Relaxed structures: Fm-3m Mg2Si(111) on Pna21 BeSiN2(010)

4 cells of Mg2Si(111) on 3 of BeSiN2(010), with [10-1] along [001]; the film is strained by +4.5% and −3.7% in the plane and +0.1% along its normal. The learned potential PET-MAD placed the film on the substrate, for up to three pairs of terminations. DFT then relaxed up to 6 Å on each side of the interface, with the rest of the substrate held and the rest of the film rigid, and the same atoms of each slab alone.

The interface (36 Be, 56 Mg, 72 N and 64 Si atoms), relaxed in r2SCAN+rVV10:
228
Lattice="4.6722 0 0 0 14.9084 0 0 0 56" pbc="T T F"
N 0.585 2.895 7.383
N 2.971 4.52 7.449
N 0.585 7.865 7.383
N 2.971 9.489 7.449
N 0.585 12.834 7.383
N 2.971 14.459 7.449
Si 2.186 3.055 7.612
Be 4.576 4.339 7.605
Si 2.186 8.024 7.612
Be 4.576 9.309 7.605
Si 2.186 12.994 7.612
Be 4.576 14.278 7.605
Be 0.004 2.042 8.723
Be 0.004 7.011 8.723
Be 0.004 11.981 8.723
N 0.595 0.374 8.823
Si 2.341 0.423 8.795
N 2.92 2.042 8.772
N 0.595 5.344 8.823
Si 2.341 5.393 8.795
N 2.92 7.012 8.772
N 0.595 10.313 8.823
Si 2.341 10.362 8.795
N 2.92 11.981 8.772
N 2.925 4.585 10.24
N 2.925 9.555 10.24
N 2.925 14.524 10.24
N 0.569 2.905 10.275
Be 2.33 2.905 10.296
Si 0.003 4.543 10.265
N 0.569 7.874 10.275
Be 2.33 7.875 10.296
Si 0.003 9.512 10.265
N 0.569 12.844 10.275
Be 2.33 12.844 10.296
Si 0.003 14.482 10.265
N 0.564 0.425 11.668
Be 2.338 0.41 11.681
Si 0.003 2.063 11.682
N 2.926 2.091 11.699
N 0.564 5.394 11.668
Be 2.338 5.38 11.681
Si 0.003 7.032 11.682
N 2.926 7.06 11.699
Be 2.338 10.349 11.681
N 0.564 10.364 11.668
Si 0.003 12.002 11.682
N 2.926 12.03 11.699
N 0.59 2.878 13.1
Si 2.339 2.907 13.117
N 2.9 4.547 13.135
Be 0.002 4.559 13.118
N 0.59 7.848 13.1
Si 2.339 7.876 13.117
Be 0.002 9.529 13.118
N 2.9 9.517 13.135
N 0.59 12.818 13.1
Si 2.339 12.845 13.117
Be 0.002 14.498 13.118
N 2.9 14.486 13.135
N 2.9 2.062 14.533
N 2.9 7.032 14.533
N 2.9 12.001 14.533
N 0.59 0.394 14.568
Si 2.339 0.422 14.551
Be 0.002 2.075 14.55
N 0.59 5.363 14.568
Si 2.339 5.391 14.551
Be 0.002 7.044 14.55
N 0.59 10.333 14.568
Si 2.339 10.361 14.551
Be 0.002 12.014 14.55
N 0.564 2.907 16.004
Be 2.338 2.895 15.988
Si 0.003 4.548 15.986
N 2.926 4.576 15.969
N 0.564 7.876 16.004
Be 2.338 7.864 15.988
Si 0.003 9.517 15.986
N 2.926 9.545 15.969
N 0.564 12.846 16.004
Be 2.338 12.834 15.988
Si 0.003 14.486 15.986
N 2.926 14.515 15.969
N 0.564 0.422 17.403
Be 2.338 0.41 17.419
Si 0.003 2.063 17.421
N 2.926 2.091 17.438
N 0.564 5.392 17.403
Be 2.338 5.38 17.419
Si 0.003 7.032 17.421
N 2.926 7.06 17.438
Be 2.338 10.349 17.419
N 0.564 10.361 17.403
Si 0.003 12.002 17.421
N 2.926 12.03 17.438
N 0.6 7.836 18.85
N 2.918 9.509 18.84
N 0.584 12.828 18.834
N 0.581 2.879 18.854
Si 2.33 2.906 18.853
N 2.908 4.542 18.867
Be 0.008 4.555 18.863
Si 2.347 7.876 18.851
Be 0.016 9.523 18.853
Si 2.331 12.848 18.854
N 2.887 14.495 18.876
Be 4.66 14.499 18.859
Si 2.36 10.365 20.233
N 0.551 0.415 20.314
Si 2.301 0.429 20.279
N 2.87 2.076 20.279
Be 4.639 2.073 20.322
N 0.61 5.344 20.325
Si 2.36 5.396 20.267
Be 0.027 7.04 20.323
N 2.928 7.03 20.258
N 0.612 10.315 20.279
N 2.899 12.006 20.253
Be 4.67 12.02 20.303
Be 2.295 2.892 21.747
N 2.953 4.606 21.727
Be 2.398 7.889 21.727
Si 0.064 9.524 21.746
N 2.981 9.529 21.652
N 0.534 12.872 21.732
Si 4.622 14.483 21.731
N 2.869 14.551 21.732
Si 0.037 4.57 21.787
N 0.637 7.879 21.817
Be 2.294 12.843 21.784
N 0.519 2.918 21.876
Be 2.263 10.567 22.721
Be 2.3 5.704 22.806
Be 2.147 0.637 22.923
N 0.501 0.453 23.144
N 3.031 7.073 23.121
N 0.692 10.404 23.069
N 2.918 11.953 23.092
N 2.785 2.109 23.161
N 0.737 5.406 23.154
Si 4.624 12.016 23.224
Si 4.478 2.05 23.28
Si 0.064 7.021 23.273
Mg 2.006 3.545 24.443
Mg 2.573 8.253 24.651
Mg 0.153 14.244 24.845
Mg 1.993 11.792 24.895
Si 0.32 7.674 25.724
Si 4.525 2.785 25.762
Si 4.117 9.955 26.153
Si 2.401 13.903 26.307
Mg 4.387 5.278 26.668
Mg 2.155 1.506 26.837
Mg 4.585 12.556 27.096
Mg 1.809 9.388 27.222
Mg 4.419 2.692 28.684
Mg 1.916 6.511 28.748
Mg 4.176 10.134 28.92
Mg 2.099 13.918 28.865
Si 4.271 5.232 29.535
Si 2.029 1.541 29.689
Si 1.899 8.913 29.808
Si 4.369 12.637 29.799
Mg 4.31 0.262 30.652
Mg 1.974 3.99 30.652
Mg 4.31 7.717 30.652
Mg 1.974 11.444 30.652
Mg 1.976 1.462 32.468
Mg 4.312 5.189 32.468
Mg 1.976 8.916 32.468
Mg 4.312 12.644 32.468
Si 4.311 0.24 33.387
Si 1.975 3.968 33.387
Si 4.311 7.695 33.387
Si 1.975 11.422 33.387
Mg 4.31 2.747 34.307
Mg 1.974 6.474 34.307
Mg 4.31 10.201 34.307
Mg 1.974 13.928 34.307
Mg 4.312 0.22 36.122
Mg 1.976 3.947 36.122
Mg 4.312 7.674 36.122
Mg 1.976 11.401 36.122
Si 4.311 2.725 37.042
Si 1.975 6.452 37.042
Si 4.311 10.18 37.042
Si 1.975 13.907 37.042
Mg 1.974 1.505 37.961
Mg 4.31 5.232 37.961
Mg 1.974 8.959 37.961
Mg 4.31 12.686 37.961
Mg 4.312 2.705 39.777
Mg 1.976 6.432 39.777
Mg 4.312 10.159 39.777
Mg 1.976 13.886 39.777
Si 1.975 1.483 40.697
Si 4.311 5.21 40.697
Si 1.975 8.937 40.697
Si 4.311 12.664 40.697
Mg 4.31 0.262 41.616
Mg 1.974 3.99 41.616
Mg 4.31 7.717 41.616
Mg 1.974 11.444 41.616
Mg 1.976 1.462 43.432
Mg 4.312 5.189 43.432
Mg 1.976 8.916 43.432
Mg 4.312 12.644 43.432
Si 4.311 0.241 44.327
Si 1.975 3.968 44.327
Si 4.311 7.695 44.327
Si 1.975 11.422 44.327
Mg 4.311 2.745 45.273
Mg 1.975 6.472 45.273
Mg 4.311 10.199 45.273
Mg 1.975 13.926 45.273
Mg 4.313 0.214 47.037
Mg 1.977 3.941 47.037
Mg 4.313 7.668 47.037
Mg 1.977 11.395 47.037
Si 4.309 2.693 48.044
Si 1.973 6.421 48.044
Si 4.309 10.148 48.044
Si 1.973 13.875 48.044
Mg 1.973 1.468 48.73
Mg 4.309 5.195 48.73
Mg 1.973 8.922 48.73
Mg 4.309 12.649 48.73

The strained slab of Fm-3m Mg2Si(111) alone (56 Mg and 28 Si atoms), relaxed in r2SCAN+rVV10:
84
Lattice="4.6722 0 0 0 14.9084 0 0 0 38.4" pbc="T T F"
Mg 4.312 0.29 7.497
Mg 1.976 4.017 7.497
Mg 4.312 7.744 7.497
Mg 1.976 11.471 7.497
Si 4.312 2.793 8.178
Si 1.976 6.52 8.178
Si 4.312 10.247 8.178
Si 1.976 13.975 8.178
Mg 1.976 1.546 9.173
Mg 4.312 5.273 9.173
Mg 1.976 9 9.173
Mg 4.312 12.727 9.173
Mg 4.312 2.736 10.954
Mg 1.976 6.463 10.954
Mg 4.312 10.191 10.954
Mg 1.976 13.918 10.954
Si 1.977 1.513 11.891
Si 4.313 5.24 11.891
Si 1.977 8.968 11.891
Si 4.313 12.695 11.891
Mg 4.312 0.292 12.809
Mg 1.976 4.019 12.809
Mg 4.312 7.746 12.809
Mg 1.976 11.473 12.809
Mg 1.978 1.492 14.624
Mg 4.314 5.219 14.624
Mg 1.978 8.946 14.624
Mg 4.314 12.673 14.624
Si 4.313 0.27 15.544
Si 1.977 3.997 15.544
Si 4.313 7.724 15.544
Si 1.977 11.451 15.544
Mg 4.312 2.777 16.463
Mg 1.976 6.504 16.463
Mg 4.312 10.231 16.463
Mg 1.976 13.958 16.463
Mg 4.314 0.249 18.279
Mg 1.978 3.977 18.279
Mg 4.314 7.704 18.279
Mg 1.978 11.431 18.279
Si 4.313 2.755 19.199
Si 1.977 6.482 19.199
Si 4.313 10.209 19.199
Si 1.977 13.936 19.199
Mg 1.976 1.534 20.118
Mg 4.312 5.261 20.118
Mg 1.976 8.989 20.118
Mg 4.312 12.716 20.118
Mg 4.314 2.734 21.934
Mg 1.978 6.461 21.934
Mg 4.314 10.188 21.934
Mg 1.978 13.915 21.934
Si 1.977 1.512 22.854
Si 4.313 5.24 22.854
Si 1.977 8.967 22.854
Si 4.313 12.694 22.854
Mg 4.312 0.292 23.773
Mg 1.976 4.019 23.773
Mg 4.312 7.746 23.773
Mg 1.976 11.473 23.773
Mg 1.978 1.492 25.589
Mg 4.314 5.219 25.589
Mg 1.978 8.946 25.589
Mg 4.314 12.673 25.589
Si 4.313 0.271 26.484
Si 1.977 3.998 26.484
Si 4.313 7.725 26.484
Si 1.977 11.452 26.484
Mg 4.314 2.775 27.43
Mg 1.978 6.502 27.43
Mg 4.314 10.229 27.43
Mg 1.978 13.956 27.43
Mg 4.315 0.243 29.194
Mg 1.979 3.97 29.194
Mg 4.315 7.697 29.194
Mg 1.979 11.425 29.194
Si 4.312 2.723 30.201
Si 1.976 6.45 30.201
Si 4.312 10.177 30.201
Si 1.976 13.904 30.201
Mg 1.975 1.498 30.887
Mg 4.311 5.225 30.887
Mg 1.975 8.952 30.887
Mg 4.311 12.679 30.887

The interface (36 Be, 56 Mg, 72 N and 64 Si atoms), relaxed in r2SCAN+rVV10:
228
Lattice="4.6722 0 0 0 14.9084 0 0 0 56" pbc="T T F"
N 0.619 0.455 7.447
N 2.988 2.101 7.383
N 0.619 5.425 7.447
N 2.988 7.07 7.383
N 0.619 10.394 7.447
N 2.988 12.04 7.383
Si 2.255 0.672 7.636
Be 4.55 1.942 7.592
Si 2.255 5.641 7.636
Be 4.55 6.911 7.592
Si 2.255 10.611 7.636
Be 4.55 11.881 7.592
Be 2.351 2.931 8.737
Be 2.351 7.9 8.737
Be 2.351 12.87 8.737
N 0.571 2.904 8.828
Si 0.01 4.538 8.79
N 2.936 4.565 8.779
N 0.571 7.874 8.828
Si 0.01 9.508 8.79
N 2.936 9.535 8.779
N 0.571 12.843 8.828
Si 0.01 14.477 8.79
N 2.936 14.504 8.779
N 0.56 0.411 10.238
N 0.56 5.381 10.238
N 0.56 10.35 10.238
Be 2.334 0.413 10.296
Si 0.004 2.058 10.262
N 2.931 2.089 10.275
Be 2.334 5.383 10.296
Si 0.004 7.027 10.262
N 2.931 7.059 10.275
Be 2.334 10.352 10.296
Si 0.004 11.996 10.262
N 2.931 12.028 10.275
N 0.593 2.878 11.669
Si 2.339 2.907 11.684
N 2.9 4.547 11.701
Be 0.002 4.559 11.685
N 0.593 7.847 11.669
Si 2.339 7.876 11.684
Be 0.002 9.529 11.685
N 2.9 9.517 11.701
N 0.593 12.816 11.669
Si 2.339 12.845 11.684
Be 0.002 14.498 11.685
N 2.9 14.486 11.701
N 0.59 0.394 13.135
Si 2.339 0.422 13.118
Be 0.002 2.075 13.117
N 2.9 2.062 13.1
N 0.59 5.363 13.135
Si 2.339 5.391 13.118
Be 0.002 7.044 13.117
N 2.9 7.032 13.1
N 0.59 10.333 13.135
Si 2.339 10.361 13.118
Be 0.002 12.014 13.117
N 2.9 12.001 13.1
N 2.926 4.576 14.536
N 2.926 9.545 14.536
N 2.926 14.515 14.536
N 0.564 2.907 14.571
Be 2.338 2.895 14.554
Si 0.003 4.548 14.553
N 0.564 7.876 14.571
Be 2.338 7.864 14.554
Si 0.003 9.517 14.553
N 0.564 12.846 14.571
Be 2.338 12.834 14.554
Si 0.003 14.486 14.553
N 0.564 0.422 15.969
Be 2.338 0.41 15.986
Si 0.003 2.063 15.987
N 2.926 2.091 16.004
N 0.564 5.392 15.969
Be 2.338 5.38 15.986
Si 0.003 7.032 15.987
N 2.926 7.06 16.004
Be 2.338 10.349 15.986
N 0.564 10.361 15.969
Si 0.003 12.002 15.987
N 2.926 12.03 16.004
N 0.59 2.878 17.405
Si 2.339 2.907 17.422
N 2.9 4.547 17.44
Be 0.002 4.559 17.424
N 0.59 7.848 17.405
Si 2.339 7.876 17.422
Be 0.002 9.529 17.424
N 2.9 9.517 17.44
N 0.59 12.818 17.405
Si 2.339 12.845 17.422
Be 0.002 14.498 17.424
N 2.9 14.486 17.44
N 0.595 0.384 18.848
N 2.886 2.057 18.837
Be 4.657 2.067 18.835
N 2.894 7.032 18.838
Be 4.665 7.046 18.846
Si 2.342 0.418 18.85
N 0.567 5.372 18.86
Si 2.315 5.389 18.851
N 0.616 10.336 18.882
Si 2.368 10.366 18.877
Be 0.023 12.009 18.871
N 2.921 12.009 18.858
Si 4.62 4.526 20.249
N 0.497 2.887 20.256
Be 2.263 2.891 20.292
N 2.873 4.557 20.255
N 0.57 7.869 20.293
Be 2.344 7.865 20.272
Si 0.043 9.524 20.299
N 2.967 9.564 20.307
N 0.605 12.837 20.338
Be 2.381 12.851 20.336
Si 0.021 14.477 20.258
N 2.947 14.507 20.256
N 0.597 0.45 21.65
Be 2.362 0.456 21.73
Si 4.568 2.06 21.686
N 0.483 5.354 21.694
Si 0.002 6.998 21.711
N 2.929 6.994 21.717
N 0.662 10.365 21.745
N 2.82 2.097 21.76
Be 2.255 5.325 21.752
Si 0.117 12.012 21.806
Be 2.44 10.382 21.874
N 3.046 12.046 21.933
Be 0.007 14.398 22.842
Be 4.321 4.402 22.895
Be 0.01 9.373 22.939
N 0.392 2.94 23.032
Si 2.322 7.953 22.989
N 0.658 7.857 23.052
N 3.107 14.649 23.087
Si 2.099 2.956 23.176
N 2.725 4.533 23.157
N 3.091 9.421 23.218
N 0.772 12.921 23.151
Si 2.514 13.079 23.294
Mg 3.464 0.854 24.831
Mg 1.752 5.123 24.919
Mg 0.705 12.15 25.117
Mg 3.568 8.814 25.235
Si 1.566 2.39 25.723
Si 3.14 13.29 25.858
Si 3.843 6.22 25.954
Si 1.132 9.871 26.182
Mg 3.856 3.595 26.667
Mg 1.108 14.806 26.729
Mg 1.349 7.382 26.942
Mg 3.41 10.982 27.115
Mg 1.476 2.422 28.593
Mg 3.64 6.145 28.673
Mg 3.473 13.542 28.686
Mg 1.151 9.853 28.821
Si 3.723 3.609 29.537
Si 1.183 14.815 29.51
Si 1.29 7.343 29.672
Si 3.551 11.109 29.743
Mg 3.597 1.126 30.549
Mg 1.261 4.853 30.549
Mg 3.597 8.58 30.549
Mg 1.261 12.307 30.549
Mg 3.599 3.653 32.365
Mg 1.263 7.38 32.365
Mg 3.599 11.107 32.365
Mg 1.263 14.834 32.365
Si 3.598 1.147 33.284
Si 1.262 4.875 33.284
Si 3.598 8.602 33.284
Si 1.262 12.329 33.284
Mg 1.261 2.368 34.204
Mg 3.597 6.095 34.204
Mg 1.261 9.822 34.204
Mg 3.597 13.549 34.204
Mg 3.599 1.168 36.019
Mg 1.263 4.895 36.019
Mg 3.599 8.622 36.019
Mg 1.263 12.349 36.019
Si 1.262 2.39 36.939
Si 3.598 6.117 36.939
Si 1.262 9.844 36.939
Si 3.598 13.571 36.939
Mg 3.597 3.61 37.858
Mg 1.261 7.338 37.858
Mg 3.597 11.065 37.858
Mg 1.261 14.792 37.858
Mg 1.263 2.41 39.674
Mg 3.599 6.138 39.674
Mg 1.263 9.865 39.674
Mg 3.599 13.592 39.674
Si 3.598 3.632 40.594
Si 1.262 7.359 40.594
Si 3.598 11.086 40.594
Si 1.262 14.813 40.594
Mg 3.597 1.126 41.513
Mg 1.261 4.853 41.513
Mg 3.597 8.58 41.513
Mg 1.261 12.307 41.513
Mg 3.599 3.653 43.329
Mg 1.263 7.38 43.329
Mg 3.599 11.107 43.329
Mg 1.263 14.834 43.329
Si 3.598 1.147 44.224
Si 1.262 4.874 44.224
Si 3.598 8.601 44.224
Si 1.262 12.328 44.224
Mg 1.262 2.37 45.17
Mg 3.598 6.097 45.17
Mg 1.262 9.825 45.17
Mg 3.598 13.552 45.17
Mg 3.6 1.175 46.934
Mg 1.264 4.902 46.934
Mg 3.6 8.629 46.934
Mg 1.264 12.356 46.934
Si 1.26 2.422 47.941
Si 3.596 6.149 47.941
Si 1.26 9.876 47.941
Si 3.596 13.603 47.941
Mg 3.596 3.647 48.627
Mg 1.26 7.374 48.627
Mg 3.596 11.101 48.627
Mg 1.26 14.828 48.627
